Relaxed structures from a DFT study of Li on Ga's site in GaN (P63mc)

They can include metastable forms and reference structures, such as a clean host or a free molecule. Learned potentials proposed many of the starting structures, and made any amorphous part.

A periodic cell (Ga149LiN150, net moment 2 μB), relaxed in DD-r2SCAN (18.4% exact exchange):
300
Lattice="15.8551 0 0 -7.9275 13.7309 0 0 0 15.4707" pbc="T T T"
Ga 0.001 1.823 0.006
Ga 3.175 1.825 0.002
Ga 9.513 1.831 -0.001
Ga 12.682 1.83 0.001
Ga -1.592 4.582 0.006
Ga 4.763 4.58 0
Ga 7.928 4.577 -0.001
Ga 11.095 4.579 0.001
Ga -3.175 7.326 0.001
Ga -0.004 7.33 0.002
Ga 3.177 7.328 0
Ga 9.511 7.324 0
Ga -4.758 10.069 0.001
Ga -1.586 10.072 0
Ga 4.757 10.07 -0.001
Ga 7.926 10.068 0
Ga -6.342 12.811 0.001
Ga -3.17 12.814 0
Ga 0.001 12.817 -0.001
Ga 3.171 12.816 -0.001
Ga 6.342 12.813 0.001
N 0 1.831 1.946
N 3.172 1.831 1.943
N 6.342 1.831 1.943
N 9.513 1.831 1.944
N 12.684 1.831 1.944
N -1.586 4.577 1.946
N 1.585 4.577 1.938
N 4.756 4.577 1.942
N 7.927 4.577 1.943
N 11.098 4.578 1.944
N -3.173 7.324 1.944
N 0 7.324 1.943
N 3.17 7.323 1.942
N 6.341 7.323 1.943
N 9.512 7.323 1.944
N -4.758 10.069 1.944
N -1.586 10.07 1.944
N 1.585 10.07 1.943
N 4.756 10.069 1.943
N 7.926 10.069 1.944
N -6.343 12.814 1.944
N -3.171 12.815 1.944
N 0 12.816 1.944
N 3.171 12.816 1.944
N 6.342 12.815 1.944
Ga 1.588 0.913 2.577
Ga 4.758 0.915 2.579
Ga 7.927 0.916 2.578
Ga 11.097 0.915 2.578
Ga 14.268 0.914 2.578
Ga 0.002 3.663 2.579
Ga 3.171 3.662 2.578
Ga 6.341 3.661 2.579
Ga 9.511 3.662 2.578
Ga 12.681 3.661 2.578
Ga -1.587 6.412 2.577
Ga 1.586 6.408 2.578
Ga 4.756 6.408 2.579
Ga 7.926 6.408 2.578
Ga 11.097 6.409 2.579
Ga -3.172 9.155 2.579
Ga 0 9.156 2.579
Ga 3.17 9.154 2.579
Ga 6.341 9.153 2.578
Ga 9.512 9.154 2.578
Ga -4.756 11.9 2.579
Ga -1.585 11.901 2.578
Ga 1.585 11.9 2.578
Ga 4.755 11.899 2.578
Ga 7.927 11.899 2.579
N 1.587 0.913 4.518
N 4.757 0.916 4.521
N 7.927 0.916 4.522
N 11.098 0.916 4.523
N 14.267 0.914 4.521
N 0.001 3.663 4.525
N 3.169 3.662 4.519
N 6.34 3.661 4.521
N 9.511 3.662 4.522
N 12.681 3.661 4.521
N -1.587 6.411 4.518
N 1.584 6.407 4.519
N 4.754 6.407 4.52
N 7.926 6.408 4.522
N 11.097 6.408 4.522
N -3.172 9.155 4.522
N 0 9.155 4.521
N 3.169 9.153 4.521
N 6.34 9.153 4.522
N 9.512 9.154 4.522
N -4.757 11.9 4.522
N -1.586 11.901 4.522
N 1.585 11.9 4.522
N 4.755 11.899 4.522
N 7.927 11.899 4.522
Ga 0.002 1.825 5.145
Ga -1.59 4.582 5.145
Ga 3.172 1.832 5.158
Ga 6.341 1.831 5.158
Ga 9.511 1.831 5.156
Ga 12.683 1.831 5.155
Ga 1.591 4.581 5.162
Ga 4.754 4.576 5.161
Ga 7.924 4.577 5.157
Ga 11.095 4.578 5.155
Ga -3.173 7.325 5.156
Ga 0.001 7.324 5.158
Ga 3.169 7.322 5.161
Ga 6.338 7.321 5.158
Ga 9.51 7.323 5.156
Ga -4.758 10.069 5.156
Ga -1.585 10.07 5.157
Ga 1.585 10.068 5.158
Ga 4.754 10.067 5.157
Ga 7.925 10.068 5.156
Ga -6.342 12.814 5.156
Ga -3.171 12.816 5.157
Ga -0.001 12.816 5.157
Ga 3.17 12.815 5.156
Ga 6.341 12.813 5.155
N 0.001 1.822 7.09
N 3.17 1.826 7.095
N 6.341 1.831 7.101
N 9.513 1.831 7.101
N 12.685 1.832 7.102
N -1.593 4.583 7.09
N 1.589 4.579 7.109
N 4.755 4.577 7.098
N 7.926 4.577 7.1
N 11.097 4.578 7.101
N -3.175 7.325 7.1
N -0.005 7.325 7.095
N 3.17 7.322 7.098
N 6.34 7.322 7.101
N 9.51 7.323 7.101
N -4.759 10.068 7.1
N -1.587 10.071 7.099
N 1.585 10.069 7.101
N 4.755 10.069 7.1
N 7.925 10.068 7.101
N -6.343 12.812 7.1
N -3.171 12.814 7.099
N 0 12.816 7.101
N 3.171 12.816 7.101
N 6.342 12.814 7.101
Ga 1.592 0.913 7.73
Ga 4.755 0.915 7.738
Ga 7.926 0.916 7.735
Ga 11.098 0.915 7.734
Ga 14.27 0.913 7.728
Ga 0.004 3.664 7.669
Ga 6.337 3.663 7.739
Ga 9.51 3.662 7.733
Ga 12.682 3.664 7.728
Ga -1.585 6.416 7.73
Ga 4.75 6.405 7.738
Ga 7.923 6.407 7.735
Ga 11.096 6.41 7.734
Ga 3.169 9.149 7.739
Ga -3.172 9.157 7.733
Ga -0.002 9.153 7.738
Ga 6.339 9.151 7.735
Ga 9.511 9.153 7.733
Ga -4.755 11.899 7.733
Ga -1.586 11.9 7.734
Ga 1.585 11.899 7.735
Ga 4.755 11.898 7.733
Ga 7.928 11.897 7.734
Ga 3.175 3.655 7.775
Ga 1.582 6.415 7.775
N -0.184 3.556 9.609
N 1.595 0.9 9.678
N 4.768 0.894 9.68
N 7.932 0.916 9.679
N 11.103 0.918 9.68
N 14.269 0.912 9.677
N 3.22 3.612 9.676
N 6.356 3.662 9.681
N 9.516 3.662 9.678
N 12.68 3.663 9.677
N -1.594 6.424 9.678
N 4.754 6.407 9.681
N 7.927 6.409 9.679
N 11.096 6.411 9.68
N 1.566 6.475 9.676
N -3.175 9.159 9.678
N -0.013 9.175 9.68
N 3.178 9.166 9.681
N 6.342 9.153 9.679
N 9.512 9.154 9.679
N -4.754 11.895 9.678
N -1.584 11.901 9.678
N 1.587 11.904 9.679
N 4.758 11.904 9.678
N 7.929 11.897 9.68
Li 1.689 4.637 10.173
Ga 0.02 1.77 10.331
Ga 3.185 1.841 10.303
Ga 6.34 1.832 10.307
Ga 9.513 1.831 10.311
Ga 12.684 1.831 10.314
Ga -1.629 4.625 10.331
Ga 4.734 4.563 10.298
Ga 7.927 4.578 10.311
Ga 11.088 4.584 10.313
Ga -3.178 7.336 10.313
Ga 0.016 7.331 10.303
Ga 3.147 7.311 10.298
Ga 6.333 7.318 10.31
Ga 9.508 7.325 10.312
Ga -4.759 10.068 10.312
Ga -1.589 10.076 10.312
Ga 1.585 10.068 10.307
Ga 4.757 10.068 10.311
Ga 7.926 10.065 10.312
Ga -6.335 12.804 10.313
Ga -3.167 12.81 10.312
Ga 0 12.816 10.31
Ga 3.171 12.816 10.311
Ga 6.342 12.804 10.313
N 0.002 1.819 12.262
N 3.177 1.815 12.26
N 6.344 1.83 12.256
N 9.515 1.832 12.257
N 12.687 1.833 12.258
N -1.595 4.585 12.262
N 4.767 4.578 12.256
N 7.933 4.579 12.257
N 11.097 4.58 12.257
N -3.174 7.325 12.259
N -0.011 7.337 12.26
N 3.177 7.333 12.256
N 6.342 7.324 12.258
N 9.512 7.324 12.258
N -4.759 10.068 12.258
N -1.591 10.074 12.259
N 1.585 10.072 12.256
N 4.761 10.073 12.257
N 7.927 10.069 12.258
N -6.342 12.813 12.259
N -3.171 12.809 12.259
N 0 12.816 12.257
N 3.173 12.817 12.257
N 6.343 12.813 12.257
N 1.584 4.577 12.48
Ga 1.596 0.908 12.899
Ga 4.765 0.905 12.889
Ga 7.929 0.916 12.889
Ga 11.097 0.915 12.891
Ga 14.262 0.905 12.896
Ga -0.055 3.63 12.902
Ga 3.229 3.627 12.89
Ga 6.351 3.662 12.886
Ga 9.512 3.662 12.892
Ga 12.671 3.661 12.896
Ga -1.587 6.422 12.899
Ga 4.756 6.408 12.887
Ga 7.926 6.409 12.89
Ga 11.096 6.411 12.892
Ga 1.584 6.475 12.89
Ga -3.173 9.157 12.893
Ga -0.005 9.167 12.889
Ga 3.175 9.162 12.886
Ga 6.342 9.153 12.89
Ga 9.512 9.154 12.892
Ga -4.755 11.897 12.893
Ga -1.584 11.901 12.892
Ga 1.586 11.902 12.889
Ga 4.756 11.899 12.892
Ga 7.929 11.897 12.892
N 1.586 0.914 14.84
N 4.759 0.914 14.836
N 7.929 0.916 14.835
N 11.099 0.916 14.836
N 14.269 0.915 14.837
N -0.006 3.659 14.841
N 3.175 3.658 14.838
N 6.344 3.661 14.834
N 9.514 3.662 14.836
N 12.683 3.662 14.837
N -1.587 6.409 14.84
N 1.584 6.414 14.838
N 4.756 6.408 14.834
N 7.927 6.408 14.836
N 11.097 6.408 14.837
N -3.172 9.155 14.837
N -0.001 9.158 14.836
N 3.171 9.157 14.834
N 6.342 9.154 14.836
N 9.512 9.154 14.837
N -4.756 11.9 14.837
N -1.584 11.901 14.837
N 1.586 11.902 14.835
N 4.757 11.901 14.836
N 7.927 11.9 14.837
Ga 6.344 1.831 15.469
Ga 1.588 4.579 15.466
Ga 6.342 7.324 15.469
Ga 1.586 10.072 15.469

A periodic cell (Ga149LiN150, charge -1, net moment 1 μB), relaxed in DD-r2SCAN (18.4% exact exchange):
300
Lattice="15.8551 0 0 -7.9275 13.7309 0 0 0 15.4707" pbc="T T T"
N 3.185 1.834 1.943
N 6.347 1.834 1.946
N 9.507 1.834 1.946
N 12.669 1.834 1.943
N -1.596 4.588 1.943
N 1.595 4.588 1.943
N 4.759 4.579 1.945
N 7.927 4.579 1.945
N 11.095 4.579 1.945
N -3.177 7.327 1.946
N -0.001 7.325 1.943
N 3.176 7.327 1.946
N 6.343 7.322 1.945
N 9.511 7.322 1.945
N -4.757 10.063 1.946
N -1.587 10.069 1.944
N 1.585 10.069 1.944
N 4.756 10.063 1.946
N 7.927 10.066 1.945
N -6.338 12.801 1.943
N -3.17 12.815 1.943
N -0.001 12.816 1.944
N 3.169 12.815 1.943
N 6.337 12.801 1.943
N -0.001 1.831 2.186
Ga 1.64 0.884 2.567
Ga 4.764 0.916 2.571
Ga 7.927 0.916 2.577
Ga 11.09 0.916 2.571
Ga 14.214 0.884 2.567
Ga -0.001 3.725 2.567
Ga 3.171 3.662 2.571
Ga 6.342 3.663 2.576
Ga 9.512 3.663 2.576
Ga 12.683 3.662 2.571
Ga -1.591 6.414 2.571
Ga 1.59 6.414 2.571
Ga 4.757 6.407 2.576
Ga 7.927 6.408 2.577
Ga 11.097 6.407 2.576
Ga -3.172 9.154 2.577
Ga -0.001 9.154 2.574
Ga 3.171 9.154 2.577
Ga 6.342 9.153 2.576
Ga 9.511 9.153 2.576
Ga -4.754 11.893 2.571
Ga -1.586 11.9 2.574
Ga 1.585 11.9 2.574
Ga 4.753 11.893 2.571
Ga 7.927 11.9 2.571
N 1.592 0.911 4.521
N 4.759 0.915 4.521
N 7.927 0.915 4.524
N 11.095 0.915 4.521
N 14.262 0.911 4.521
N -0.001 3.67 4.521
N 3.172 3.662 4.521
N 6.342 3.662 4.523
N 9.512 3.662 4.523
N 12.682 3.662 4.521
N -1.587 6.411 4.521
N 1.586 6.411 4.521
N 4.756 6.408 4.523
N 7.927 6.408 4.524
N 11.097 6.408 4.523
N -3.171 9.154 4.524
N -0.001 9.155 4.521
N 3.17 9.154 4.524
N 6.341 9.153 4.523
N 9.513 9.153 4.523
N -4.755 11.898 4.521
N -1.585 11.9 4.521
N 1.584 11.9 4.521
N 4.754 11.898 4.521
N 7.927 11.899 4.521
Ga -0.001 1.831 5.143
Ga 3.175 1.833 5.154
Ga 6.342 1.831 5.156
Ga 9.512 1.831 5.156
Ga 12.679 1.833 5.154
Ga -1.59 4.58 5.154
Ga 1.589 4.58 5.154
Ga 4.756 4.577 5.155
Ga 7.927 4.577 5.157
Ga 11.097 4.577 5.155
Ga -3.172 7.324 5.156
Ga -0.001 7.324 5.154
Ga 3.171 7.324 5.156
Ga 6.341 7.323 5.157
Ga 9.512 7.323 5.157
Ga -4.757 10.069 5.156
Ga -1.586 10.07 5.155
Ga 1.584 10.07 5.155
Ga 4.755 10.069 5.156
Ga 7.927 10.069 5.155
Ga -6.342 12.811 5.154
Ga -3.171 12.815 5.154
Ga -0.001 12.815 5.155
Ga 3.17 12.815 5.154
Ga 6.341 12.811 5.154
N -0.001 1.831 7.089
N 3.171 1.831 7.098
N 6.342 1.831 7.1
N 9.512 1.831 7.1
N 12.683 1.831 7.098
N -1.586 4.577 7.098
N 1.585 4.577 7.098
N 4.756 4.577 7.099
N 7.927 4.577 7.101
N 11.097 4.577 7.099
N -3.172 7.323 7.1
N -0.001 7.324 7.099
N 3.17 7.323 7.1
N 6.341 7.323 7.101
N 9.512 7.323 7.101
N -4.757 10.069 7.1
N -1.586 10.07 7.101
N 1.585 10.07 7.101
N 4.756 10.069 7.1
N 7.927 10.069 7.099
N -6.342 12.815 7.098
N -3.171 12.815 7.099
N -0.001 12.815 7.101
N 3.17 12.815 7.099
N 6.341 12.815 7.098
Ga 1.583 0.917 7.734
Ga 4.755 0.915 7.735
Ga 7.927 0.916 7.736
Ga 11.099 0.915 7.735
Ga 14.271 0.917 7.734
Ga -0.001 3.659 7.734
Ga 3.17 3.661 7.735
Ga 6.341 3.662 7.736
Ga 9.513 3.662 7.736
Ga 12.684 3.661 7.735
Ga -1.585 6.407 7.735
Ga 1.584 6.407 7.735
Ga 4.755 6.407 7.736
Ga 7.927 6.408 7.736
Ga 11.098 6.407 7.736
Ga -3.172 9.154 7.736
Ga -0.001 9.153 7.736
Ga 3.17 9.154 7.736
Ga 6.342 9.155 7.736
Ga 9.512 9.155 7.736
Ga -4.757 11.901 7.735
Ga -1.587 11.901 7.736
Ga 1.585 11.901 7.736
Ga 4.756 11.901 7.735
Ga 7.927 11.901 7.735
N 1.583 0.917 9.674
N 4.756 0.915 9.677
N 7.927 0.916 9.679
N 11.098 0.915 9.677
N 14.271 0.917 9.674
N -0.001 3.659 9.674
N 3.17 3.662 9.674
N 6.341 3.662 9.679
N 9.513 3.662 9.679
N 12.683 3.662 9.674
N -1.586 6.408 9.677
N 1.584 6.408 9.677
N 4.756 6.408 9.679
N 7.927 6.408 9.68
N 11.098 6.408 9.679
N -3.172 9.154 9.679
N -0.001 9.154 9.68
N 3.17 9.154 9.679
N 6.342 9.154 9.679
N 9.512 9.154 9.679
N -4.757 11.901 9.677
N -1.587 11.9 9.68
N 1.585 11.9 9.68
N 4.756 11.901 9.677
N 7.927 11.9 9.674
Ga -0.001 1.831 10.334
Ga 3.166 1.83 10.318
Ga 6.339 1.83 10.316
Ga 9.514 1.83 10.316
Ga 12.688 1.83 10.318
Ga -1.584 4.574 10.318
Ga 1.582 4.574 10.318
Ga 4.753 4.575 10.316
Ga 7.927 4.576 10.315
Ga 11.101 4.575 10.316
Ga -3.17 7.322 10.316
Ga -0.001 7.321 10.317
Ga 3.169 7.322 10.316
Ga 6.341 7.324 10.315
Ga 9.513 7.324 10.315
Ga -4.758 10.071 10.316
Ga -1.586 10.069 10.316
Ga 1.585 10.069 10.316
Ga 4.756 10.071 10.316
Ga 7.927 10.073 10.316
Ga -6.344 12.819 10.318
Ga -3.174 12.817 10.317
Ga -0.001 12.816 10.316
Ga 3.173 12.817 10.317
Ga 6.343 12.819 10.318
N -0.001 1.831 12.264
N 3.173 1.833 12.25
N 6.342 1.831 12.257
N 9.512 1.831 12.257
N 12.681 1.833 12.25
N -1.59 4.578 12.25
N 1.588 4.578 12.25
N 4.758 4.578 12.257
N 7.927 4.577 12.258
N 11.096 4.578 12.257
N -3.172 7.324 12.257
N -0.001 7.322 12.259
N 3.171 7.324 12.257
N 6.342 7.323 12.258
N 9.512 7.323 12.258
N -4.757 10.069 12.257
N -1.586 10.07 12.259
N 1.585 10.07 12.259
N 4.756 10.069 12.257
N 7.927 10.067 12.257
N -6.344 12.812 12.25
N -3.173 12.816 12.259
N -0.001 12.815 12.259
N 3.171 12.816 12.259
N 6.342 12.812 12.25
Ga 1.584 0.916 12.936
Ga 4.75 0.919 12.899
Ga 7.927 0.917 12.893
Ga 11.104 0.919 12.899
Ga 14.27 0.916 12.935
Ga -0.001 3.66 12.935
Ga 3.166 3.659 12.894
Ga 6.34 3.661 12.893
Ga 9.514 3.661 12.893
Ga 12.688 3.659 12.894
Ga -1.586 6.4 12.899
Ga 1.585 6.4 12.899
Ga 4.755 6.407 12.893
Ga 7.927 6.408 12.892
Ga 11.099 6.407 12.893
Ga -3.173 9.153 12.893
Ga -0.001 9.151 12.894
Ga 3.172 9.153 12.893
Ga 6.342 9.156 12.893
Ga 9.512 9.156 12.893
Ga -4.764 11.904 12.899
Ga -1.589 11.902 12.894
Ga 1.587 11.902 12.894
Ga 4.762 11.904 12.899
Ga 7.927 11.906 12.894
N 1.655 0.875 14.828
N 4.777 0.919 14.839
N 7.927 0.916 14.837
N 11.077 0.919 14.839
N 14.198 0.875 14.828
N -0.001 3.743 14.828
N 3.178 3.666 14.836
N 6.344 3.665 14.837
N 9.509 3.665 14.837
N 12.676 3.666 14.836
N -1.599 6.424 14.839
N 1.598 6.424 14.839
N 4.76 6.409 14.837
N 7.927 6.408 14.837
N 11.094 6.409 14.837
N 6.343 9.15 14.837
N 9.511 9.15 14.837
N -3.172 9.154 14.837
N -0.001 9.155 14.838
N 3.171 9.154 14.837
N -4.749 11.88 14.839
N -1.585 11.9 14.838
N 1.584 11.9 14.838
N 4.748 11.88 14.839
N 7.927 11.892 14.836
Li -0.001 1.831 15.228
Ga 3.148 1.819 15.451
Ga 6.343 1.832 15.468
Ga 9.51 1.832 15.468
Ga 12.706 1.819 15.451
Ga -1.565 4.563 15.451
Ga 1.564 4.563 15.451
Ga 4.751 4.574 15.467
Ga 7.927 4.578 15.469
Ga 11.103 4.574 15.467
Ga -3.174 7.324 15.468
Ga -0.001 7.315 15.462
Ga 3.172 7.324 15.468
Ga 6.342 7.323 15.469
Ga 9.512 7.323 15.469
Ga -4.757 10.067 15.468
Ga -1.587 10.069 15.467
Ga 1.586 10.069 15.467
Ga 4.756 10.067 15.468
Ga 7.927 10.075 15.467
Ga -6.344 12.841 15.451
Ga -3.178 12.819 15.462
Ga -0.001 12.817 15.467
Ga 3.177 12.819 15.462
Ga 6.343 12.841 15.451

A periodic cell (Ga149LiN150, charge -2), relaxed in DD-r2SCAN (18.4% exact exchange):
300
Lattice="15.8551 0 0 -7.9275 13.7309 0 0 0 15.4707" pbc="T T T"
Ga 6.34 1.831 0.001
Ga 9.514 1.831 0.001
Ga 7.927 4.577 0
Ga -3.171 7.322 0.001
Ga 3.17 7.322 0.001
Ga 6.341 7.323 0
Ga 9.512 7.323 0
Ga -4.758 10.07 0.001
Ga 4.757 10.07 0.001
N 3.178 1.831 1.945
N 6.345 1.832 1.948
N 9.509 1.832 1.948
N 12.675 1.831 1.945
N -1.591 4.584 1.945
N 1.589 4.584 1.945
N 4.758 4.578 1.946
N 7.927 4.578 1.947
N 11.095 4.578 1.946
N -3.174 7.326 1.948
N -0.001 7.325 1.944
N 3.173 7.326 1.948
N 6.342 7.323 1.947
N 9.512 7.323 1.947
N -4.756 10.066 1.948
N -1.586 10.069 1.946
N 1.585 10.069 1.946
N 4.755 10.066 1.948
N 7.927 10.067 1.946
N -6.339 12.808 1.945
N -3.17 12.815 1.944
N -0.001 12.816 1.946
N 3.169 12.815 1.944
N 6.338 12.808 1.945
N -0.001 1.831 2.033
Ga 1.555 0.933 2.546
Ga 14.299 0.933 2.546
Ga -0.001 3.627 2.546
Ga 4.747 0.919 2.57
Ga 7.927 0.916 2.577
Ga 11.106 0.919 2.57
Ga 3.161 3.656 2.566
Ga 6.339 3.661 2.576
Ga 9.515 3.661 2.576
Ga 12.693 3.656 2.566
Ga -1.585 6.399 2.57
Ga 1.584 6.399 2.57
Ga 4.754 6.406 2.576
Ga 7.927 6.408 2.578
Ga 11.1 6.406 2.576
Ga -3.173 9.153 2.577
Ga -0.001 9.151 2.574
Ga 3.171 9.153 2.577
Ga 6.342 9.157 2.576
Ga 9.512 9.157 2.576
Ga -4.764 11.906 2.57
Ga -1.589 11.902 2.574
Ga 1.588 11.902 2.574
Ga 4.763 11.906 2.57
Ga 7.927 11.911 2.566
N 1.599 0.907 4.529
N 4.761 0.914 4.522
N 7.927 0.915 4.525
N 11.093 0.914 4.522
N 14.255 0.907 4.529
N -0.001 3.678 4.529
N 3.173 3.663 4.521
N 6.343 3.662 4.524
N 9.511 3.662 4.524
N 12.681 3.663 4.521
N -1.588 6.413 4.522
N 1.587 6.413 4.522
N 4.757 6.409 4.524
N 7.927 6.408 4.525
N 11.097 6.409 4.524
N -3.171 9.154 4.525
N -0.001 9.155 4.523
N 3.17 9.154 4.525
N 6.341 9.153 4.524
N 9.513 9.153 4.524
N -4.754 11.896 4.522
N -1.585 11.899 4.523
N 1.584 11.899 4.523
N 4.752 11.896 4.522
N 7.927 11.898 4.521
Ga -0.001 1.831 5.113
Ga 3.167 1.828 5.147
Ga 12.687 1.828 5.147
Ga -1.582 4.576 5.147
Ga 1.581 4.576 5.147
Ga -6.342 12.82 5.147
Ga 6.34 12.82 5.147
Ga 6.34 1.83 5.154
Ga 9.514 1.83 5.154
Ga 4.752 4.575 5.152
Ga 7.927 4.576 5.156
Ga 11.102 4.575 5.152
Ga -3.17 7.323 5.154
Ga -0.001 7.321 5.151
Ga 3.169 7.323 5.154
Ga 6.341 7.324 5.156
Ga 9.513 7.324 5.156
Ga -4.757 10.071 5.154
Ga -1.586 10.07 5.155
Ga 1.585 10.07 5.155
Ga 4.756 10.071 5.154
Ga 7.927 10.074 5.152
Ga -3.173 12.817 5.151
Ga -0.001 12.815 5.155
Ga 3.172 12.817 5.151
N -0.001 1.831 7.08
N 3.174 1.832 7.097
N 6.343 1.831 7.101
N 9.511 1.831 7.101
N 12.679 1.832 7.097
N -1.589 4.58 7.097
N 1.588 4.58 7.097
N 4.758 4.578 7.099
N 7.927 4.577 7.102
N 11.096 4.578 7.099
N -3.172 7.324 7.101
N -0.001 7.325 7.099
N 3.171 7.324 7.101
N 6.342 7.323 7.102
N 9.512 7.323 7.102
N -4.757 10.068 7.101
N -1.586 10.07 7.102
N 1.584 10.07 7.102
N 4.755 10.068 7.101
N 7.927 10.067 7.099
N -6.342 12.812 7.097
N -3.17 12.815 7.099
N -0.001 12.815 7.102
N 3.169 12.815 7.099
N 6.34 12.812 7.097
Ga 1.58 0.918 7.722
Ga 4.753 0.916 7.733
Ga 7.927 0.916 7.736
Ga 11.1 0.916 7.733
Ga 14.274 0.918 7.722
Ga -0.001 3.656 7.722
Ga 3.169 3.661 7.73
Ga 6.34 3.661 7.735
Ga 9.514 3.661 7.735
Ga 12.685 3.661 7.73
Ga -1.585 6.405 7.733
Ga 1.584 6.405 7.733
Ga 4.755 6.407 7.735
Ga 7.927 6.408 7.736
Ga 11.099 6.407 7.735
Ga -3.172 9.154 7.736
Ga -0.001 9.152 7.736
Ga 3.171 9.154 7.736
Ga 6.342 9.155 7.735
Ga 9.512 9.155 7.735
Ga -4.759 11.902 7.733
Ga -1.588 11.901 7.736
Ga 1.586 11.901 7.736
Ga 4.758 11.902 7.733
Ga 7.927 11.902 7.73
N 1.584 0.916 9.664
N 4.757 0.914 9.676
N 7.927 0.916 9.68
N 11.097 0.914 9.676
N 14.269 0.916 9.664
N -0.001 3.661 9.664
N 3.172 3.663 9.671
N 6.342 3.662 9.679
N 9.512 3.662 9.679
N 12.682 3.663 9.671
N -1.586 6.409 9.676
N 1.585 6.409 9.676
N 4.756 6.408 9.679
N 7.927 6.408 9.681
N 11.098 6.408 9.679
N -3.172 9.154 9.68
N -0.001 9.154 9.681
N 3.17 9.154 9.68
N 6.341 9.154 9.679
N 9.512 9.154 9.679
N -4.756 11.9 9.676
N -1.586 11.9 9.681
N 1.585 11.9 9.681
N 4.754 11.9 9.676
N 7.927 11.898 9.671
Ga -0.001 1.831 10.322
Ga 3.164 1.83 10.313
Ga 6.338 1.83 10.317
Ga 9.516 1.83 10.317
Ga 12.69 1.83 10.313
Ga -1.583 4.572 10.313
Ga 1.581 4.572 10.313
Ga 4.752 4.575 10.316
Ga 7.927 4.576 10.316
Ga 11.102 4.575 10.316
Ga -3.169 7.321 10.317
Ga -0.001 7.319 10.318
Ga 3.168 7.321 10.317
Ga 6.34 7.324 10.316
Ga 9.514 7.324 10.316
Ga -4.758 10.073 10.317
Ga -1.587 10.069 10.317
Ga 1.585 10.069 10.317
Ga 4.756 10.073 10.317
Ga 7.927 10.074 10.316
Ga -6.345 12.821 10.313
Ga -3.175 12.818 10.318
Ga -0.001 12.816 10.317
Ga 3.174 12.818 10.318
Ga 6.344 12.821 10.313
N -0.001 1.831 12.244
N 3.174 1.835 12.242
N 12.68 1.835 12.242
N -1.591 4.578 12.242
N 1.59 4.578 12.242
N -6.345 12.811 12.242
N 6.343 12.811 12.242
N 6.342 1.831 12.258
N 9.512 1.831 12.258
N 4.758 4.578 12.257
N 7.927 4.577 12.259
N 11.096 4.578 12.257
N -3.172 7.324 12.258
N -0.001 7.321 12.259
N 3.17 7.324 12.258
N 6.341 7.323 12.259
N 9.512 7.323 12.259
N -4.757 10.069 12.258
N -1.586 10.069 12.26
N 1.585 10.069 12.26
N 4.755 10.069 12.258
N 7.927 10.067 12.257
N -3.173 12.816 12.259
N -0.001 12.815 12.26
N 3.172 12.816 12.259
Ga 1.576 0.921 12.935
Ga 4.744 0.921 12.902
Ga 7.927 0.918 12.896
Ga 11.11 0.921 12.902
Ga 14.278 0.921 12.935
Ga -0.001 3.651 12.935
Ga 3.162 3.657 12.895
Ga 6.338 3.661 12.895
Ga 9.515 3.661 12.895
Ga 12.692 3.657 12.895
Ga -1.585 6.394 12.902
Ga 1.584 6.394 12.902
Ga 4.754 6.406 12.895
Ga 7.927 6.408 12.894
Ga 11.1 6.406 12.895
Ga -0.001 9.149 12.897
Ga -3.174 9.153 12.896
Ga 3.172 9.153 12.896
Ga 6.342 9.157 12.895
Ga 9.512 9.157 12.895
Ga -4.768 11.908 12.902
Ga -1.59 11.903 12.897
Ga 1.589 11.903 12.897
Ga 4.767 11.908 12.902
Ga 7.927 11.91 12.895
N 1.662 0.871 14.807
N 4.777 0.92 14.84
N 7.927 0.917 14.839
N 11.077 0.92 14.84
N 14.191 0.871 14.807
N 3.177 3.666 14.834
N 6.344 3.665 14.839
N 9.509 3.665 14.839
N 12.677 3.665 14.834
N -0.001 3.751 14.807
N -1.6 6.424 14.84
N 1.599 6.424 14.84
N 4.76 6.409 14.839
N 7.927 6.408 14.838
N 11.093 6.409 14.839
N 6.343 9.15 14.839
N 9.511 9.15 14.839
N -3.173 9.153 14.839
N -0.001 9.155 14.839
N 3.172 9.153 14.839
N -4.751 11.88 14.84
N -1.585 11.9 14.839
N 1.584 11.9 14.839
N 4.749 11.88 14.84
N 7.927 11.892 14.834
Li -0.001 1.831 15.46
Ga 3.134 1.817 15.458
Ga 12.72 1.817 15.458
Ga -1.556 4.553 15.458
Ga 1.554 4.553 15.458
Ga 4.746 4.571 15.469
Ga 11.108 4.571 15.469
Ga -0.001 7.311 15.463
Ga -1.588 10.069 15.469
Ga 1.586 10.069 15.469
Ga 7.927 10.081 15.469
Ga -3.182 12.822 15.463
Ga -0.001 12.817 15.469
Ga 3.181 12.822 15.463
Ga -6.348 12.854 15.458
Ga 6.347 12.854 15.458
